Relaxed surfaces of Zr2As3Se (P4/nmm)

Miller indices refer to the conventional cell with roughly a = 3.8 Å, c = 16.2 Å. A slab's termination, or an adsorbate's site, needn't be the most stable one. Unless it was free, the lattice is the bulk crystal's, which may come from another functional.

A (001) slab (6 As, 2 Se and 4 Zr atoms), relaxed in r2SCAN:
12
Lattice="3.7988 0 0 0 3.7988 0 0 0 29.2502" pbc="T T F"
Se 0.95 0.95 7.415
Zr 2.849 2.849 8.508
As 2.849 0.95 10.566
As 0.95 2.849 10.566
Zr 0.95 0.95 12.752
As 2.849 2.849 13.644
As 0.95 0.95 15.606
Zr 2.849 2.849 16.498
As 2.849 0.95 18.684
As 0.95 2.849 18.684
Zr 0.95 0.95 20.742
Se 2.849 2.849 21.836

A (112) slab (24 As, 8 Se and 16 Zr atoms), relaxed in r2SCAN:
48
Lattice="5.3723 0 0 0 17.1275 0 0 0 23.8977" pbc="T T F"
Se 2.686 5.446 7.723
As 0 13.992 7.833
Zr 0 4.575 7.932
Zr 2.686 13.206 7.934
As 1.298 2.203 7.956
As 4.075 2.203 7.956
As 1.277 10.741 7.974
As 4.095 10.741 7.974
Se 0 7.419 8.401
As 2.686 15.964 8.446
Zr 2.686 8.334 8.791
Zr 0 16.734 8.84
Zr 2.686 3.731 10.038
Zr 0 12.365 10.128
Se 0 4.65 10.499
As 2.686 13.203 10.508
As 1.344 9.92 10.63
As 4.029 9.92 10.63
As 1.332 1.351 10.659
As 4.041 1.351 10.659
Se 2.686 6.576 10.975
As 0 15.103 10.995
Zr 0 7.505 11.223
Zr 2.686 15.994 11.216
Zr 0 2.882 12.675
Zr 2.686 11.521 12.682
Se 2.686 3.811 12.923
As 0 12.412 12.903
As 1.332 9.036 13.239
As 4.041 9.036 13.239
As 1.344 0.467 13.268
As 4.029 0.467 13.268
Se 0 5.737 13.399
As 2.686 14.312 13.39
Zr 0 15.15 13.77
Zr 2.686 6.656 13.86
Zr 2.686 2.054 15.107
Zr 0 10.78 15.058
Se 0 2.968 15.497
As 2.686 11.55 15.451
As 1.298 8.184 15.941
As 4.075 8.184 15.941
As 1.277 16.773 15.924
As 4.095 16.773 15.924
Zr 0 5.813 15.966
Zr 2.686 14.309 15.963
As 0 13.523 16.064
Se 2.686 4.942 16.175

A (113) slab (30 As, 10 Se and 20 Zr atoms), relaxed in r2SCAN:
60
Lattice="5.3723 0 0 2.6861 18.1502 0 0 0 26.2805" pbc="T T F"
Se 2.687 5.277 7.543
As 1.421 8.676 7.576
As 3.951 8.676 7.576
Zr 5.372 11.101 7.902
As 2.686 11.866 7.873
Zr 5.373 6.258 8.05
As 3.985 16.983 8.798
As 6.759 16.983 8.798
As 5.373 13.697 8.889
Zr 5.372 1.156 9.042
Se 2.686 2.001 9.002
Zr 2.686 14.35 9.323
Se 5.372 4.021 9.807
Zr 2.686 9.954 9.946
As 1.368 7.442 10.064
As 4.005 7.442 10.063
Zr 2.687 4.857 10.214
As 5.372 10.685 10.447
Zr 2.686 0.117 11.084
As 2.686 12.463 11.264
As 4.018 15.83 11.357
As 6.726 15.83 11.357
Se 5.373 0.986 11.61
Zr 5.373 13.277 11.623
Se 2.685 2.824 12.299
Zr 5.372 8.663 12.287
As 1.368 6.133 12.449
As 4.004 6.133 12.449
Zr 5.372 3.707 12.724
As 2.686 9.535 12.714
As 5.372 11.261 13.566
Zr 2.687 17.089 13.556
As 4.054 14.664 13.831
As 6.691 14.664 13.832
Zr 2.686 12.134 13.994
Se 5.373 17.973 13.981
Se 5.372 1.66 14.67
Zr 2.686 7.52 14.658
As 1.332 4.967 14.923
As 4.04 4.967 14.923
As 5.372 8.333 15.016
Zr 2.686 2.529 15.197
As 2.686 10.112 15.834
Zr 5.372 15.939 16.067
As 4.054 13.354 16.217
As 6.691 13.354 16.217
Zr 5.372 10.842 16.335
Se 2.686 16.775 16.474
Zr 5.372 6.446 16.958
Zr 5.372 1.49 17.238
Se 2.686 0.645 17.279
As 2.686 7.1 17.391
As 1.299 3.813 17.482
As 4.073 3.813 17.482
Zr 2.686 14.538 18.231
As 5.373 8.93 18.407
Zr 2.687 9.695 18.378
As 4.108 12.12 18.705
As 6.638 12.12 18.705
Se 5.372 15.52 18.737

A (111) slab (48 As, 16 Se and 32 Zr atoms), relaxed in r2SCAN with the first 36 atoms held:
96
Lattice="10.7445 0 0 2.6861 16.4835 0 0 0 25.6009" pbc="T T F"
Se 2.686 7.922 10.975
Se 8.058 7.922 10.975
Zr 5.372 8.888 11.135
Zr 10.745 8.888 11.135
As 1.343 2.687 11.472
As 4.029 2.687 11.472
As 6.715 2.687 11.472
As 9.401 2.687 11.472
Zr 2.686 13.115 11.833
Zr 8.058 13.115 11.833
As 5.372 13.989 11.977
As 10.745 13.989 11.977
As 2.686 15.914 12.295
As 8.058 15.914 12.295
Zr 2.686 0.305 12.439
Zr 8.058 0.305 12.439
As 4.029 10.732 12.8
As 6.715 10.732 12.8
As 9.401 10.732 12.8
As 12.088 10.732 12.8
Zr 5.372 4.531 13.137
Zr 10.745 4.531 13.137
Se 2.686 5.498 13.297
Se 8.058 5.498 13.297
Se 5.372 7.484 13.625
Se 10.745 7.484 13.625
Zr 2.686 8.451 13.785
Zr 8.058 8.451 13.785
As 1.343 2.249 14.122
As 4.029 2.249 14.122
As 6.715 2.249 14.122
As 9.401 2.249 14.122
Zr 5.372 12.677 14.483
Zr 10.745 12.677 14.483
As 2.686 13.551 14.627
As 8.058 13.551 14.627
As 9.521 11.487 7.565
As 11.968 11.487 7.565
Se 2.689 6.288 7.918
Se 8.055 6.289 7.919
Se 5.372 8.449 8.21
Zr 5.373 5.511 8.263
Zr 10.743 5.465 8.271
Se 10.745 8.303 8.35
As 1.274 3.135 8.635
As 9.466 3.13 8.641
As 4.1 3.162 8.635
As 6.646 3.158 8.64
Zr 2.646 9.173 8.668
Zr 8.098 9.174 8.668
Zr 10.745 13.553 9.341
As 2.695 14.414 9.328
As 8.05 14.416 9.333
Zr 5.371 13.709 9.455
As 5.377 16.44 9.645
As 10.74 16.356 9.662
As 4.051 11.213 9.824
As 6.693 11.214 9.823
Zr 5.377 0.744 9.921
Zr 10.739 0.736 9.923
As 9.363 11.19 10.088
As 12.126 11.189 10.088
Zr 2.682 4.948 10.47
Zr 8.062 4.952 10.474
Se 5.373 5.992 10.788
Se 10.743 5.963 10.805
As 5.373 15.496 14.83
As 10.745 15.483 14.799
Zr 2.691 16.395 15.049
Zr 8.053 16.393 15.045
As 4.004 10.315 15.521
As 6.741 10.315 15.521
Zr 2.688 4.099 15.715
Zr 8.056 4.087 15.718
As 9.463 10.267 15.735
As 12.025 10.266 15.734
Se 10.742 5.023 15.971
Se 5.374 5.082 15.968
Zr 10.743 7.882 16.118
Se 2.641 7.042 16.33
Se 8.103 7.042 16.329
Zr 5.373 8.023 16.331
As 6.631 1.831 16.908
As 9.484 1.825 16.924
As 1.249 1.862 16.925
As 4.126 1.866 16.909
Zr 2.703 12.45 16.963
Zr 8.041 12.455 16.964
As 5.37 13.153 17.22
As 10.745 12.994 17.349
Zr 10.745 15.842 17.329
Zr 5.374 15.97 17.365
As 2.709 15.221 17.627
As 8.038 15.222 17.63
As 4.167 9.901 18.045
As 6.578 9.902 18.045

A (111) slab (24 As, 8 Se and 16 Zr atoms), relaxed in r2SCAN with the first 19 atoms held:
48
Lattice="5.3723 0 0 2.6861 16.4835 0 0 0 25.2399" pbc="T T F"
As 2.686 15.914 10.613
Zr 2.686 0.305 10.757
As 4.029 10.732 11.118
As 6.715 10.732 11.118
Zr 5.372 4.531 11.455
Se 2.686 5.498 11.615
Se 5.372 7.484 11.943
Zr 2.686 8.451 12.102
As 1.343 2.249 12.439
As 4.029 2.249 12.439
Zr 5.372 12.677 12.8
As 2.686 13.551 12.945
As 5.372 15.476 13.263
Zr 2.686 16.35 13.407
As 4.029 10.295 13.768
As 6.715 10.295 13.768
Zr 2.686 4.093 14.105
Se 5.372 5.06 14.265
Se 2.686 7.046 14.593
As 2.686 13.876 7.368
As 5.372 16.407 7.849
Zr 5.372 13.541 7.894
Zr 2.686 16.321 8.122
As 3.984 11.104 8.358
As 6.761 11.104 8.359
Se 5.372 5.911 8.857
Zr 2.686 5.066 9.121
Se 2.686 7.938 9.284
Zr 5.372 8.862 9.542
As 1.377 2.739 9.577
As 3.995 2.739 9.577
Zr 2.686 13.054 10.19
As 5.372 13.986 10.432
Zr 5.372 8.044 14.807
As 1.342 1.784 15.157
As 4.031 1.784 15.157
Zr 2.686 12.21 15.323
As 5.372 13.113 15.576
As 2.686 15.001 15.834
Zr 5.372 15.917 15.895
Zr 5.372 3.731 16.669
As 3.991 9.849 16.657
As 6.753 9.849 16.657
Se 2.686 4.622 16.914
Zr 2.686 7.53 17.088
Se 5.372 6.678 17.369
As 1.203 1.406 17.708
As 4.17 1.406 17.708

A (212) slab (42 As, 14 Se and 28 Zr atoms), relaxed in r2SCAN:
84
Lattice="8.4943 0 0 1.6989 16.6143 0 0 0 26.6216" pbc="T T F"
As 6.745 11.939 7.052
As 2.123 5.084 7.924
As 3.952 0.052 8.032
Zr 8.91 11.071 7.999
Se 8.966 8.364 8.129
Zr 3.958 2.669 8.153
As 4.514 5.44 8.541
Se 3.085 10.538 8.461
As 6.486 2.503 8.586
As 9.793 13.666 8.582
Zr 2.923 7.668 9.21
Zr 5.468 11.633 9.227
As 3.68 13.879 9.303
Zr 8 16.345 9.252
Zr 0.373 3.282 9.532
As 7.235 5.588 9.49
As 0.422 0.508 9.714
Se 5.504 8.766 9.808
As 6.391 14.097 10.276
As 1.2 5.749 10.371
Se 8.011 10.892 10.379
As 2.969 2.626 10.498
Zr 8.035 8.035 10.719
Zr 4.637 16.421 10.659
Zr 2.133 12.008 10.825
Zr 5.545 3.747 10.973
As 8.876 14.255 11.013
As 3.829 5.984 11.256
As 5.542 0.914 11.478
Se 2.124 9.127 11.465
Se 4.664 11.29 11.918
As 2.996 14.426 11.94
As 8.051 2.996 12.03
As 6.385 6.173 12.083
Zr 8.108 0.126 12.351
Zr 4.692 8.402 12.471
Zr 7.213 12.415 12.521
Zr 2.112 4.097 12.608
As 5.504 14.614 12.782
As 2.139 1.192 13.01
As 8.881 6.35 12.952
Se 7.22 9.474 13.127
Se 1.274 11.656 13.495
As 4.656 3.325 13.611
As 8.108 14.781 13.67
As 2.99 6.517 13.839
Zr 4.683 0.419 14.014
Zr 1.281 8.715 14.101
Zr 3.802 12.729 14.151
Zr 7.182 4.39 14.27
As 2.11 14.958 14.538
As 7.239 1.52 14.591
As 5.499 6.704 14.681
Se 3.83 9.841 14.703
As 1.254 3.602 15.143
Se 6.371 12.004 15.157
As 4.666 15.147 15.366
Zr 1.25 0.77 15.649
As 8.112 6.876 15.609
Zr 6.361 9.123 15.797
Zr 8.953 13.095 15.902
Zr 3.857 4.71 15.962
As 3.827 1.89 16.124
Se 8.978 10.239 16.242
As 2.104 7.034 16.345
As 7.294 15.382 16.25
Se 2.991 12.365 16.814
As 6.373 4.009 16.908
Zr 6.422 1.234 17.09
As 9.753 15.543 17.131
As 4.814 7.252 17.319
Zr 0.494 4.786 17.37
Zr 3.026 9.498 17.395
Zr 5.571 13.463 17.411
As 0.309 2.014 18.035
As 7.196 7.465 18.04
As 3.98 15.691 18.081
Se 5.41 10.593 18.161
Zr 2.837 1.848 18.469
Se 8.023 12.767 18.492
As 2.844 4.464 18.59
Zr 8.078 10.06 18.623
As 6.372 16.047 18.698
As 1.75 9.192 19.57
